Relaxed structures: P63/mmc Ti2AlC(0001) on F-43m InP(111)B

7 cells of Ti2AlC(0001) on 4 of InP(111)B, with [1-540] along [10-1]; the film is strained by +3.1% and +3.1% in the plane and −1.4% along its normal. The learned potential PET-MAD placed the film on the substrate, for up to three pairs of terminations. DFT then relaxed up to 6 Å on each side of the interface, with the rest of the substrate held and the rest of the film rigid, and the same atoms of each slab alone.

The interface (14 Al, 14 C, 28 In, 28 P and 28 Ti atoms), relaxed in r2SCAN+rVV10:
112
Lattice="8.3241 0 0 -4.162 7.2089 0 0 0 50.4" pbc="T T F"
P -2.079 6.01 7.339
In -2.077 3.839 8.907
In -3.952 7.098 8.913
In -0.203 7.091 8.914
P 6.247 1.202 9.496
In 2.088 3.614 9.798
P 2.087 1.191 10.087
P -0.014 4.817 10.087
P 4.189 4.822 10.088
In 6.242 1.203 12.276
In 2.081 1.203 12.613
In 0.002 4.806 12.612
In 4.161 4.806 12.614
P 0 2.403 13.373
P 4.162 2.403 13.373
P -2.081 6.007 13.373
P 2.081 6.007 13.373
In 0 2.403 15.922
In 4.162 2.403 15.922
In -2.081 6.007 15.922
In 2.081 6.007 15.922
P 0 0 16.771
P 4.162 0 16.771
P -2.081 3.604 16.771
P 2.081 3.604 16.771
In 0 0 19.32
In 4.162 0 19.32
In -2.081 3.604 19.32
In 2.081 3.604 19.32
P 2.081 1.202 20.17
P 6.243 1.202 20.17
P 0 4.806 20.17
P 4.162 4.806 20.17
In 2.081 1.202 22.718
In 6.243 1.202 22.718
In 0 4.806 22.718
In 4.162 4.806 22.718
P 0 2.403 23.568
P 4.162 2.403 23.568
P -2.081 6.007 23.568
P 2.081 6.007 23.568
In -0.067 2.385 26.092
In 2.123 5.957 26.09
In -2.062 6.064 26.09
In 4.155 2.4 26.208
P 1.994 3.563 26.944
P -2.08 3.689 26.941
P 0.076 7.153 26.942
P 4.164 7.203 27.019
In 1.417 3.578 29.43
In -1.807 4.193 29.423
In 0.344 6.638 29.422
In -4.136 7.197 29.571
P 2.576 1.083 30.076
P 6.136 1.674 30.092
P 3.812 4.459 30.082
Ti 4.714 0.725 31.935
Ti 2.428 2.757 31.945
Ti 5.33 3.729 31.949
Ti -0.004 4.815 31.886
Ti -0.643 1.679 31.956
Ti 3.026 5.82 31.955
Ti -2.397 6.923 31.958
C -1.177 3.429 33.034
C 1.781 4.475 33.03
C -0.601 6.513 33.027
C 6.534 0.357 33.08
C 1.2 1.371 33.08
C 4.158 2.401 33.079
C 4.746 5.484 33.078
Ti 2.979 1.016 34.202
Ti 5.95 2.063 34.204
Ti 0.601 3.098 34.164
Ti 3.56 4.118 34.207
Ti -1.783 5.139 34.164
Ti 1.18 6.183 34.167
Ti 4.161 7.205 34.212
Al 4.756 0.7 36.427
Al -0.595 1.73 36.427
Al 2.378 2.76 36.427
Al 5.351 3.79 36.427
Al 0 4.82 36.427
Al 2.973 5.849 36.427
Al -2.378 6.879 36.427
Ti -0.001 0.011 38.643
Ti 2.972 1.041 38.643
Ti 5.945 2.071 38.643
Ti 0.594 3.101 38.643
Ti 3.567 4.131 38.643
Ti -1.784 5.161 38.643
Ti 1.188 6.191 38.643
C 6.54 0.355 39.77
C 1.189 1.385 39.77
C 4.162 2.415 39.77
C -1.19 3.445 39.77
C 1.783 4.474 39.77
C 4.756 5.504 39.77
C -0.595 6.534 39.77
Ti 4.756 0.698 40.907
Ti -0.595 1.728 40.907
Ti 2.377 2.758 40.907
Ti 5.35 3.788 40.907
Ti -0.001 4.817 40.907
Ti 2.972 5.847 40.907
Ti -2.379 6.877 40.907
Al 0.007 0.012 43.102
Al 2.98 1.042 43.102
Al 5.953 2.072 43.102
Al 0.602 3.102 43.102
Al 3.574 4.131 43.102
Al -1.777 5.161 43.102
Al 1.196 6.191 43.102

The strained slab of P63/mmc Ti2AlC(0001) alone (14 Al, 14 C and 28 Ti atoms), relaxed in r2SCAN+rVV10:
56
Lattice="8.3241 0 0 -4.162 7.2089 0 0 0 25.6" pbc="T T F"
Ti 4.758 0.672 7.216
Ti -0.593 1.702 7.216
Ti 2.38 2.732 7.216
Ti 5.353 3.761 7.216
Ti 0.002 4.791 7.216
Ti 2.975 5.821 7.216
Ti -2.377 6.851 7.216
C 6.541 0.33 8.28
C 1.19 1.36 8.28
C 4.163 2.39 8.28
C -1.188 3.42 8.28
C 1.785 4.449 8.28
C 4.758 5.479 8.28
C -0.594 6.509 8.28
Ti 2.974 1.018 9.442
Ti 5.947 2.047 9.442
Ti 0.595 3.077 9.442
Ti 3.568 4.107 9.442
Ti -1.783 5.137 9.442
Ti 1.19 6.167 9.442
Ti 4.163 7.197 9.442
Al 4.762 0.684 11.678
Al -0.59 1.714 11.678
Al 2.383 2.744 11.678
Al 5.356 3.774 11.678
Al 0.005 4.803 11.678
Al 2.978 5.833 11.678
Al -2.373 6.863 11.678
Ti 2.977 1.025 13.893
Ti 5.95 2.055 13.893
Ti 0.599 3.085 13.893
Ti 3.572 4.115 13.893
Ti -1.779 5.144 13.893
Ti 1.193 6.174 13.893
Ti -4.158 7.204 13.893
C 6.545 0.339 15.02
C 1.194 1.369 15.02
C 4.167 2.399 15.02
C -1.184 3.428 15.02
C 1.788 4.458 15.02
C 4.761 5.488 15.02
C -0.59 6.518 15.02
Ti 4.761 0.682 16.157
Ti -0.59 1.712 16.157
Ti 2.383 2.742 16.157
Ti 5.355 3.772 16.157
Ti 0.004 4.801 16.157
Ti 2.977 5.831 16.157
Ti -2.374 6.861 16.157
Al 2.985 1.026 18.353
Al 5.958 2.056 18.353
Al 0.607 3.086 18.353
Al 3.579 4.115 18.353
Al -1.772 5.145 18.353
Al 1.201 6.175 18.353
Al -4.15 7.205 18.353
